Relaxed structures from a DFT study of an O vacancy holding one H in amorphous In-Ga oxide (In:Ga = 1:2)

They can include metastable forms and reference structures, such as a clean host or a free molecule. Learned potentials proposed many of the starting structures, and made any amorphous part.

A periodic cell (Ga48HIn24O107, charge +1), relaxed in r2SCAN:
180
Lattice="13.0972 0 0 0 13.0972 0 0 0 13.0972" pbc="T T T"
O 10.665 9.414 0.037
O 0.949 5.968 0.23
O 3.173 9.162 0.347
Ga 10.267 11.193 0.329
O 8.382 10.81 0.366
O 0.655 10.508 0.585
Ga 12.955 1.692 0.651
O 11.179 12.775 0.708
In 4.567 0.092 0.755
Ga 2.697 3.189 0.781
O 3.895 6.087 1.027
Ga 8.511 6.077 0.988
O 5.72 11.442 1.054
O 6.808 5.643 1.169
O 12.697 8.12 1.22
O 6.264 1.343 1.28
Ga 11.129 4.158 1.269
O 3.281 1.587 1.493
O 11.479 2.381 1.53
O 0.731 0.433 1.636
O 9.411 4.625 1.714
O 9.113 7.784 1.657
In 9.87 1.008 1.809
Ga 0.137 6.504 1.918
Ga 7.165 10.681 1.854
In 1.801 9.177 2.092
In 12.795 11.77 2.069
In 10.992 8.704 2.34
O 2.538 4.098 2.403
O 12.476 4.868 2.389
O 6.79 8.969 2.433
O 10.886 10.847 2.352
O 3.301 12.172 2.427
Ga 2.27 0.555 2.649
O 1.73 7.102 2.639
Ga 3.136 5.891 2.654
O 8.494 2.081 2.944
Ga 6.629 1.963 2.956
O 8.062 11.649 3.173
Ga 8.346 4.391 3.303
Ga 8.217 8.104 3.345
O 3.482 9.356 3.32
O 6.563 3.763 3.389
O 0.63 10.319 3.393
O 11.848 7.158 3.494
O 10.117 0.203 3.762
O 8.326 6.206 3.764
In 5.211 8.367 3.841
Ga 3.8 11.104 3.824
Ga 9.872 11.415 3.899
O 0.32 2.714 4.013
Ga 2.201 3.212 4.029
O 9.61 9.316 4.006
Ga 12.88 4.459 4.149
O 4.3 6.297 4.056
O 13.04 12.733 4.085
O 6.033 0.804 4.243
O 5.538 10.832 4.238
O 2.389 1.264 4.334
Ga 6.718 12.178 4.366
O 9.518 3.778 4.552
Ga 9.341 1.774 4.666
O 1.527 4.935 4.728
O 3.875 3.201 4.814
Ga 12.646 1.261 4.882
In 5.344 4.613 4.894
O 7.092 8.024 4.879
Ga 0.868 11.349 4.92
Ga 11.322 6.813 5.187
O 2.705 11.522 5.295
O 11.08 2.096 5.4
O 11.877 5.034 5.612
Ga 3.731 1.549 5.66
Ga 8.058 6.467 5.686
O 10.705 11.32 5.663
O 6.98 5.02 6.026
O 9.718 7.201 5.954
O 4.958 8.671 5.966
O 7.427 12.416 6.027
O 8.152 1.967 6.106
Ga 10.473 3.737 6.142
O 2.146 7.963 6.097
O 12.068 8.138 6.247
In 10.134 9.319 6.21
In 2.545 5.894 6.28
O 4.574 0.095 6.419
Ga 6.519 0.9 6.508
Ga 6.686 8.986 6.522
O 0.463 10.579 6.534
O 12.992 0.538 6.583
Ga 0.59 8.761 6.641
O 5.761 2.604 6.698
O 8.2 9.993 6.663
H 0.427 3.281 6.791
O 4.348 5.142 6.908
Ga 11.452 12.477 6.946
Ga 3.554 8.77 7.041
Ga 7.537 3.547 7.135
Ga 3.32 11.989 7.059
O 2.721 2.124 7.176
O 9.196 4.688 7.172
O 7.325 7.401 7.359
Ga 12.893 4.52 7.535
O 10.406 0.704 7.681
Ga 7.501 11.451 7.661
Ga 1.244 1.178 7.764
O 11.273 3.451 8.009
O 1.44 5.356 7.996
O 3.404 10.342 7.984
O 1.924 12.594 8.113
In 4.439 3.285 8.155
In 5.645 6.381 8.206
O 6.189 10.172 8.17
O 6.724 0.087 8.306
O 11.867 5.861 8.312
O 10.265 9.079 8.318
O 3.777 7.471 8.354
O 0.789 8.739 8.544
O 11.914 11.694 8.557
Ga 10.172 5.049 8.705
Ga 11.459 1.767 8.796
O 8.04 2.688 8.767
O 6.392 4.555 8.777
In 0.709 10.945 8.806
In 8.716 0.774 9.024
In 8.427 8.182 9.086
O 8.756 11.702 9.068
O 0.178 1.676 9.221
In 11.802 7.766 9.185
Ga 4.911 10.562 9.456
O 9.863 6.766 9.637
O 4.24 12.356 9.56
O 5.129 2.038 9.681
Ga 1.903 4.878 9.73
O 3.314 3.797 9.827
O 6.662 7.341 9.829
In 2.405 8.136 9.83
In 10.51 10.687 9.765
Ga 5.747 0.34 10.018
Ga 7.586 3.904 10.085
O 10.363 1.411 10.233
O 9.43 4.421 10.343
O 12.073 9.501 10.421
O 0.457 4.043 10.644
O 4.219 9.185 10.591
O 1.572 11.332 10.675
O 1.836 6.36 10.755
O 8.781 9.506 10.75
Ga 2.875 12.644 10.803
O 7.475 0.434 10.87
O 2.393 1.336 10.999
O 5.975 11.133 10.983
Ga 0.69 2.191 11.059
Ga 4.001 2.447 11.11
Ga 5.596 7.883 11.142
O 11.986 6.775 11.232
In 7.971 11.463 11.218
Ga 10.228 5.825 11.37
O 4.523 6.5 11.585
O 1.444 8.723 11.65
O 10.105 11.923 11.581
O 6.826 3.68 11.746
Ga 10.626 0.673 11.9
O 5.043 0.942 11.935
Ga 13.055 5.34 11.928
O 12.441 1.258 12.007
In 12.492 8.698 12.298
O 8.956 6.638 12.381
Ga 1.955 10.424 12.368
In 7.124 1.75 12.521
O 6.439 8.713 12.539
O 3.362 11.781 12.453
O 3.956 3.588 12.602
O 11.367 4.769 12.648
In 2.719 7.048 12.696
In 8.599 8.694 12.718
In 4.928 10.212 12.684
In 5.42 5.109 12.919
O 9.176 1.309 12.963
O 1.073 2.896 13.043

A periodic cell (Ga48HIn24O107, charge +1), relaxed in HSE06:
180
Lattice="13.0972 0 0 0 13.0972 0 0 0 13.0972" pbc="T T T"
O 10.659 9.419 0.022
O 0.941 5.967 0.212
O 3.182 9.139 0.32
Ga 10.267 11.189 0.315
O 8.384 10.808 0.364
O 0.697 10.497 0.622
Ga 12.954 1.682 0.657
O 11.173 12.759 0.715
In 4.579 0.094 0.755
Ga 2.701 3.19 0.782
O 3.875 6.058 0.997
Ga 8.509 6.085 0.988
O 5.725 11.443 1.044
O 6.819 5.608 1.134
O 12.629 8.08 1.186
O 6.265 1.352 1.273
Ga 11.126 4.161 1.292
O 3.279 1.582 1.471
O 11.481 2.383 1.53
O 0.721 0.431 1.658
O 9.418 4.649 1.733
O 9.101 7.792 1.659
In 9.882 1.006 1.807
Ga 0.143 6.511 1.901
Ga 7.167 10.684 1.853
In 1.84 9.198 2.085
In 12.807 11.757 2.077
In 10.98 8.694 2.339
O 2.545 4.103 2.405
O 12.473 4.889 2.403
O 6.789 8.977 2.446
O 10.913 10.83 2.364
O 3.324 12.194 2.426
Ga 2.28 0.564 2.64
Ga 3.146 5.903 2.635
O 1.741 7.123 2.594
Ga 6.646 1.965 2.948
O 8.506 2.073 2.931
O 8.072 11.636 3.174
Ga 8.343 4.405 3.309
O 3.51 9.373 3.301
O 6.572 3.76 3.399
Ga 8.214 8.114 3.352
O 0.671 10.335 3.385
O 11.86 7.189 3.513
O 10.109 0.199 3.753
O 8.307 6.215 3.768
In 5.22 8.376 3.842
Ga 3.818 11.119 3.813
Ga 9.887 11.411 3.894
O 0.33 2.734 4.049
Ga 2.211 3.232 4.033
O 4.346 6.31 3.998
O 9.61 9.315 4.006
O 13.044 12.739 4.104
O 6.065 0.806 4.234
Ga 12.896 4.48 4.16
O 5.549 10.853 4.223
O 2.413 1.295 4.313
Ga 6.739 12.183 4.364
O 9.506 3.769 4.55
Ga 9.337 1.773 4.656
O 1.54 4.959 4.736
O 3.876 3.231 4.838
Ga 12.649 1.269 4.894
In 5.346 4.637 4.88
O 7.088 8.031 4.885
Ga 0.886 11.354 4.913
Ga 11.322 6.833 5.195
O 2.72 11.539 5.276
O 11.073 2.096 5.396
O 11.864 5.048 5.598
Ga 3.72 1.577 5.673
Ga 8.042 6.479 5.685
O 10.699 11.315 5.671
O 9.708 7.207 5.945
O 6.977 5.019 6.024
O 4.953 8.701 5.955
O 7.409 12.412 6.037
O 8.147 1.956 6.093
Ga 10.48 3.743 6.125
O 2.137 7.938 6.134
In 10.111 9.32 6.212
In 2.519 5.872 6.333
O 12.059 8.144 6.279
O 4.567 0.12 6.414
Ga 6.511 0.896 6.509
Ga 6.678 8.99 6.528
O 0.492 10.576 6.52
O 12.979 0.553 6.601
O 5.766 2.602 6.716
Ga 0.587 8.763 6.656
O 8.188 9.997 6.662
H 0.415 3.31 6.766
O 4.342 5.159 6.913
Ga 3.557 8.766 7.04
Ga 3.329 11.99 7.034
Ga 11.451 12.468 6.955
Ga 7.545 3.53 7.108
O 2.712 2.14 7.182
O 9.199 4.665 7.165
O 7.306 7.404 7.362
Ga 12.879 4.518 7.56
O 10.411 0.688 7.703
Ga 7.501 11.453 7.666
Ga 1.246 1.182 7.769
O 11.276 3.45 8.018
O 1.422 5.342 8.031
O 3.42 10.352 7.961
O 1.936 12.6 8.087
In 4.461 3.297 8.169
In 5.64 6.386 8.22
O 6.191 10.178 8.174
O 6.729 0.089 8.312
O 11.844 5.863 8.307
O 10.232 9.073 8.316
O 3.787 7.486 8.361
O 11.922 11.652 8.548
O 0.802 8.775 8.555
Ga 10.156 5.04 8.699
Ga 11.457 1.766 8.8
O 8.027 2.687 8.756
O 6.367 4.565 8.797
In 0.737 10.966 8.781
In 8.712 0.779 9.03
In 8.415 8.178 9.093
O 8.759 11.707 9.07
O 0.176 1.678 9.225
In 11.759 7.755 9.173
Ga 4.917 10.561 9.461
O 9.841 6.757 9.629
O 4.246 12.349 9.584
O 5.12 2.032 9.686
O 3.31 3.78 9.824
Ga 1.915 4.877 9.76
O 6.651 7.363 9.823
In 2.403 8.154 9.829
In 10.505 10.675 9.76
Ga 5.746 0.343 10.017
Ga 7.57 3.893 10.078
O 10.358 1.411 10.234
O 9.413 4.424 10.335
O 12.013 9.439 10.425
O 4.214 9.185 10.585
O 0.476 4.038 10.671
O 1.887 6.378 10.745
O 8.769 9.508 10.746
O 1.574 11.329 10.666
Ga 2.884 12.633 10.825
O 7.47 0.425 10.873
O 2.39 1.322 11.007
O 5.984 11.11 10.989
Ga 0.692 2.179 11.068
Ga 3.995 2.433 11.113
Ga 5.594 7.891 11.147
O 11.973 6.728 11.218
In 7.971 11.459 11.205
Ga 10.212 5.814 11.366
O 4.546 6.501 11.596
O 1.417 8.721 11.649
O 10.103 11.921 11.571
O 6.83 3.653 11.74
Ga 10.619 0.669 11.898
O 5.04 0.931 11.937
O 12.435 1.256 12.015
Ga 13.022 5.305 11.951
In 12.465 8.643 12.279
O 8.974 6.653 12.391
Ga 1.948 10.406 12.363
In 7.129 1.741 12.521
O 6.442 8.718 12.539
O 3.359 11.759 12.457
O 3.957 3.578 12.599
O 11.346 4.75 12.662
In 2.72 7.038 12.68
In 8.601 8.703 12.711
In 4.932 10.211 12.686
In 5.415 5.1 12.91
O 9.176 1.292 12.968
O 1.075 2.88 13.056

A periodic cell (Ga48HIn24O107, charge +1), relaxed in r2SCAN:
180
Lattice="13.0972 0 0 0 13.0972 0 0 0 13.0972" pbc="T T T"
O 0.981 5.927 0.226
O 3.161 9.18 0.323
Ga 10.261 11.157 0.26
O 8.374 10.836 0.366
Ga 12.986 1.754 0.532
O 0.577 10.385 0.494
O 11.162 12.743 0.609
In 4.532 0.15 0.798
Ga 2.658 3.184 0.766
Ga 8.512 6.099 0.99
O 3.893 6.079 1.063
O 12.484 7.945 1.123
O 5.739 11.527 1.058
O 6.819 5.636 1.208
O 0.726 0.355 1.315
O 6.261 1.451 1.253
Ga 11.17 4.2 1.256
O 3.149 1.55 1.463
O 11.553 2.423 1.508
O 9.098 7.828 1.635
O 9.434 4.643 1.736
In 10.02 0.997 1.847
Ga 0.18 6.48 1.858
Ga 7.189 10.776 1.871
In 12.756 11.751 1.935
In 1.857 9.181 2.073
O 10.876 10.721 2.21
O 2.477 4.054 2.424
O 12.441 4.937 2.441
In 11.008 8.607 2.425
O 6.765 9.074 2.434
O 3.271 12.156 2.395
Ga 2.066 0.446 2.608
O 1.746 7.107 2.598
Ga 3.118 5.822 2.677
Ga 6.718 1.992 2.905
O 8.515 1.561 3.188
O 8.149 11.754 3.206
Ga 8.174 8.213 3.312
O 3.547 9.358 3.277
O 0.605 10.29 3.267
Ga 8.394 4.589 3.364
O 10.892 0.031 3.524
O 6.733 3.735 3.454
O 11.967 7.314 3.735
O 8.382 6.356 3.776
Ga 3.874 11.103 3.756
Ga 9.991 11.406 3.795
O 0.447 12.832 3.778
In 5.16 8.276 3.895
O 5.831 0.781 4.025
O 4.348 6.242 4.015
O 9.601 9.327 4
O 0.297 2.638 4.064
Ga 2.232 3.123 4.11
O 2.56 1.238 4.203
Ga 12.94 4.423 4.16
O 5.581 10.908 4.297
Ga 6.785 12.227 4.428
Ga 12.386 1.073 4.557
O 9.484 3.868 4.608
O 4.03 3.144 4.688
Ga 9.158 2.031 4.849
O 1.594 4.847 4.769
Ga 0.96 11.342 4.771
Ga 4.245 1.323 4.922
O 7.039 8.077 4.861
In 5.377 4.619 4.976
O 2.772 11.467 5.244
O 10.948 2.039 5.312
Ga 11.394 6.827 5.371
O 11.912 5.035 5.561
O 10.547 11.331 5.614
Ga 8.015 6.593 5.692
O 7.064 5.06 6.004
O 2.071 7.922 6.046
O 4.849 8.537 6.043
O 9.723 7.195 6.061
O 7.345 12.588 6.094
Ga 10.714 3.722 6.187
In 9.973 9.347 6.191
O 0.154 10.609 6.201
O 12.87 0.427 6.319
O 8.048 2.024 6.278
O 4.551 0.322 6.441
In 2.44 5.88 6.389
O 8.024 10.116 6.416
Ga 6.555 9.018 6.539
Ga 0.583 8.887 6.578
O 12.09 8.021 6.673
Ga 6.455 0.979 6.832
O 5.763 2.714 6.82
Ga 11.408 12.424 6.85
O 4.28 5.083 6.927
Ga 3.393 12.055 6.955
O 2.293 2.357 7.08
Ga 3.399 8.826 7.136
Ga 7.512 3.63 7.28
O 9.335 4.42 7.252
O 7.254 7.446 7.338
Ga 1.116 1.083 7.524
O 10.337 0.647 7.625
O 11.825 3.113 7.709
O 3.968 10.501 7.741
Ga 7.521 11.446 7.656
O 1.898 12.552 7.903
In 4.064 2.954 7.967
O 1.4 5.088 8.068
In 5.549 6.346 8.201
O 1.577 9.388 8.164
O 10.07 9.172 8.28
O 3.604 7.404 8.384
O 6.463 10.011 8.402
O 6.655 13.077 8.423
Ga 12.843 4.405 8.465
O 11.595 5.683 8.511
O 11.879 11.735 8.502
Ga 11.485 1.571 8.732
O 6.826 4.81 8.727
Ga 9.807 5.282 8.754
O 7.919 2.619 8.906
In 0.671 11.113 8.899
H 0.398 7.419 8.975
In 11.648 7.763 9.006
O 8.776 11.726 9.037
In 8.711 0.769 9.062
In 8.181 8.36 9.101
O 0.182 1.381 9.176
Ga 4.934 10.579 9.428
O 5.029 1.926 9.588
O 9.666 6.923 9.639
O 4.15 12.351 9.602
In 2.062 8.03 9.741
O 3.559 3.894 9.804
Ga 2.098 4.849 9.784
O 6.497 7.357 9.811
In 10.508 10.69 9.751
Ga 5.698 0.268 10.14
O 10.38 1.432 10.198
Ga 7.593 3.926 10.16
O 12.183 9.525 10.211
O 0.382 3.981 10.352
O 9.424 4.472 10.4
O 4.166 9.271 10.588
O 8.734 9.563 10.762
O 1.486 11.464 10.77
O 7.5 0.463 10.919
Ga 0.674 2.102 10.921
O 1.736 6.207 10.887
Ga 2.872 12.692 10.881
O 2.416 1.401 10.976
O 5.954 11.297 10.97
Ga 4.073 2.478 11.096
Ga 5.452 7.941 11.115
O 11.927 6.793 11.2
In 7.968 11.492 11.221
Ga 10.249 5.862 11.405
O 10.088 11.956 11.516
O 4.468 6.506 11.616
O 1.426 8.688 11.62
O 6.758 3.692 11.769
Ga 10.612 0.686 11.886
O 12.416 1.297 11.927
Ga 0.005 5.415 11.851
O 5.047 0.966 11.952
In 12.456 8.722 12.215
Ga 1.944 10.412 12.339
O 8.93 6.637 12.383
In 7.176 1.776 12.53
O 6.392 8.764 12.482
O 3.345 11.796 12.499
O 3.949 3.596 12.609
O 11.428 4.772 12.623
In 2.727 7.064 12.73
In 8.556 8.703 12.698
In 4.933 10.29 12.668
O 1.059 2.994 12.91
O 10.623 9.429 12.892
O 9.229 1.384 13.022
In 5.403 5.131 12.955

A periodic cell (Ga48HIn24O107, charge +1), relaxed in HSE06:
180
Lattice="13.0972 0 0 0 13.0972 0 0 0 13.0972" pbc="T T T"
O 0.986 5.947 0.22
O 3.147 9.157 0.297
Ga 10.262 11.16 0.263
O 0.556 10.346 0.424
O 8.383 10.848 0.372
Ga 12.991 1.755 0.536
O 11.164 12.734 0.624
In 4.544 0.151 0.806
Ga 2.667 3.177 0.769
O 3.878 6.07 1.029
Ga 8.511 6.114 0.99
O 5.741 11.524 1.039
O 12.421 7.905 1.107
O 6.828 5.615 1.164
O 0.727 0.351 1.314
O 6.272 1.454 1.254
Ga 11.173 4.21 1.272
O 3.15 1.541 1.452
O 11.557 2.431 1.505
O 9.082 7.839 1.642
O 9.444 4.674 1.752
Ga 0.185 6.489 1.845
In 10.038 1.003 1.853
Ga 7.187 10.781 1.871
In 12.793 11.72 1.876
In 1.924 9.163 2.054
O 10.917 10.72 2.232
O 2.503 4.056 2.427
In 10.99 8.604 2.425
O 3.297 12.175 2.394
O 12.443 4.957 2.454
O 6.759 9.091 2.456
Ga 2.07 0.444 2.604
O 1.751 7.11 2.591
Ga 3.133 5.83 2.651
Ga 6.732 2.006 2.902
O 8.53 1.59 3.176
O 0.696 10.323 3.188
O 8.154 11.764 3.205
Ga 8.163 8.227 3.32
O 3.588 9.364 3.264
Ga 8.391 4.604 3.37
O 10.867 0.056 3.549
O 6.733 3.747 3.452
Ga 3.895 11.111 3.742
O 8.337 6.368 3.778
O 11.954 7.355 3.754
Ga 10.005 11.418 3.791
O 0.441 12.835 3.768
In 5.163 8.274 3.919
O 5.847 0.805 4.03
O 4.375 6.244 3.977
O 9.586 9.34 3.993
O 0.297 2.64 4.067
Ga 2.239 3.131 4.104
O 2.579 1.257 4.182
Ga 12.937 4.421 4.167
O 5.593 10.942 4.294
Ga 6.8 12.248 4.432
Ga 12.38 1.073 4.557
O 9.482 3.883 4.61
O 4.027 3.158 4.723
Ga 0.984 11.338 4.726
Ga 9.163 2.048 4.843
O 1.587 4.834 4.782
Ga 4.257 1.336 4.92
O 7.028 8.094 4.877
In 5.372 4.636 4.973
O 2.787 11.478 5.218
O 10.947 2.059 5.32
Ga 11.384 6.843 5.378
O 11.9 5.047 5.551
O 10.543 11.324 5.615
Ga 7.993 6.607 5.697
O 7.052 5.066 6.005
O 9.705 7.219 6.039
O 2.07 7.881 6.101
O 4.833 8.559 6.058
O 0.168 10.57 6.118
O 7.344 12.598 6.103
Ga 10.709 3.737 6.189
In 9.926 9.361 6.179
O 12.855 0.43 6.321
O 8.038 2.042 6.261
O 4.554 0.326 6.434
In 2.418 5.842 6.403
O 8 10.129 6.427
Ga 0.573 8.872 6.568
Ga 6.537 9.029 6.561
O 12.089 8 6.701
Ga 6.467 0.987 6.841
O 5.762 2.713 6.851
O 4.278 5.125 6.934
Ga 3.403 12.045 6.928
Ga 11.406 12.413 6.851
O 2.298 2.354 7.123
Ga 3.393 8.806 7.175
Ga 7.51 3.639 7.279
O 9.331 4.434 7.254
O 7.231 7.454 7.348
Ga 1.11 1.079 7.516
O 10.344 0.624 7.647
O 11.813 3.123 7.722
Ga 7.52 11.461 7.67
O 3.928 10.498 7.762
O 1.901 12.55 7.86
In 4.074 2.911 7.993
O 1.389 5.07 8.085
In 5.54 6.346 8.227
O 1.526 9.38 8.165
O 10.036 9.178 8.264
O 6.445 10.038 8.397
O 6.672 13.091 8.434
Ga 12.827 4.407 8.487
O 11.581 5.678 8.536
O 3.598 7.44 8.465
O 11.897 11.669 8.473
Ga 11.48 1.576 8.728
O 6.82 4.81 8.736
Ga 9.795 5.275 8.767
O 7.94 2.628 8.897
H 0.347 7.331 8.917
In 0.707 11.134 8.875
In 11.591 7.763 8.99
O 8.785 11.737 9.045
In 8.714 0.778 9.08
In 8.175 8.359 9.107
O 0.172 1.357 9.167
Ga 4.934 10.597 9.433
O 5.034 1.902 9.612
O 9.648 6.924 9.627
O 4.146 12.352 9.615
In 1.913 7.941 9.684
In 10.508 10.682 9.74
O 3.559 3.861 9.807
Ga 2.089 4.792 9.791
O 6.492 7.374 9.809
Ga 5.712 0.246 10.168
O 10.388 1.434 10.201
Ga 7.588 3.917 10.16
O 12.126 9.462 10.219
O 0.377 3.946 10.351
O 9.414 4.484 10.413
O 4.25 9.339 10.667
O 1.49 11.454 10.749
O 8.73 9.573 10.757
O 7.523 0.483 10.935
Ga 0.665 2.072 10.91
O 1.73 6.151 10.889
Ga 2.875 12.68 10.896
O 2.407 1.385 10.986
O 5.991 11.367 10.954
Ga 4.075 2.452 11.111
Ga 5.47 7.956 11.131
O 11.929 6.77 11.202
In 7.994 11.506 11.219
Ga 10.259 5.852 11.421
O 10.104 11.957 11.514
O 4.492 6.515 11.618
O 1.427 8.656 11.571
O 6.766 3.671 11.767
Ga 10.611 0.687 11.889
O 12.417 1.291 11.936
Ga 0.005 5.407 11.863
O 5.044 0.951 11.969
In 12.446 8.712 12.22
Ga 1.948 10.373 12.297
O 8.963 6.658 12.397
In 7.193 1.777 12.543
O 6.42 8.788 12.486
O 3.333 11.77 12.497
O 3.957 3.584 12.611
O 11.435 4.763 12.636
In 4.95 10.312 12.631
In 2.734 7.056 12.688
In 8.57 8.717 12.694
O 1.065 2.991 12.928
In 5.397 5.125 12.943
O 10.619 9.438 12.898
O 9.242 1.376 13.036
